Relaxed crystal structures

Pt3Ge (Pm-3m), relaxed in PBEsol:
{"group": "Pm-3m", "cell": {"a": 3.915}, "sites": [["Ge", "1a", 0, 0, 0], ["Pt", "3c", 0, 0.5, 0.5]]}

Pt4Ge (Cmmm), relaxed in PBEsol:
{"group": "Cmmm", "cell": {"a": 3.975, "b": 10.355, "c": 3.854}, "sites": [["Ge", "2a", 0, 0, 0], ["Pt", "4i", 0, 0.3509, 0], ["Pt", "4j", 0, 0.1512, 0.5]]}

Pt2Ge (I4/mmm), relaxed in PBEsol:
{"group": "I4/mmm", "cell": {"a": 3.952, "c": 6.305}, "sites": [["Pt", "4d", 0, 0.5, 0.25], ["Ge", "2a", 0, 0, 0]]}
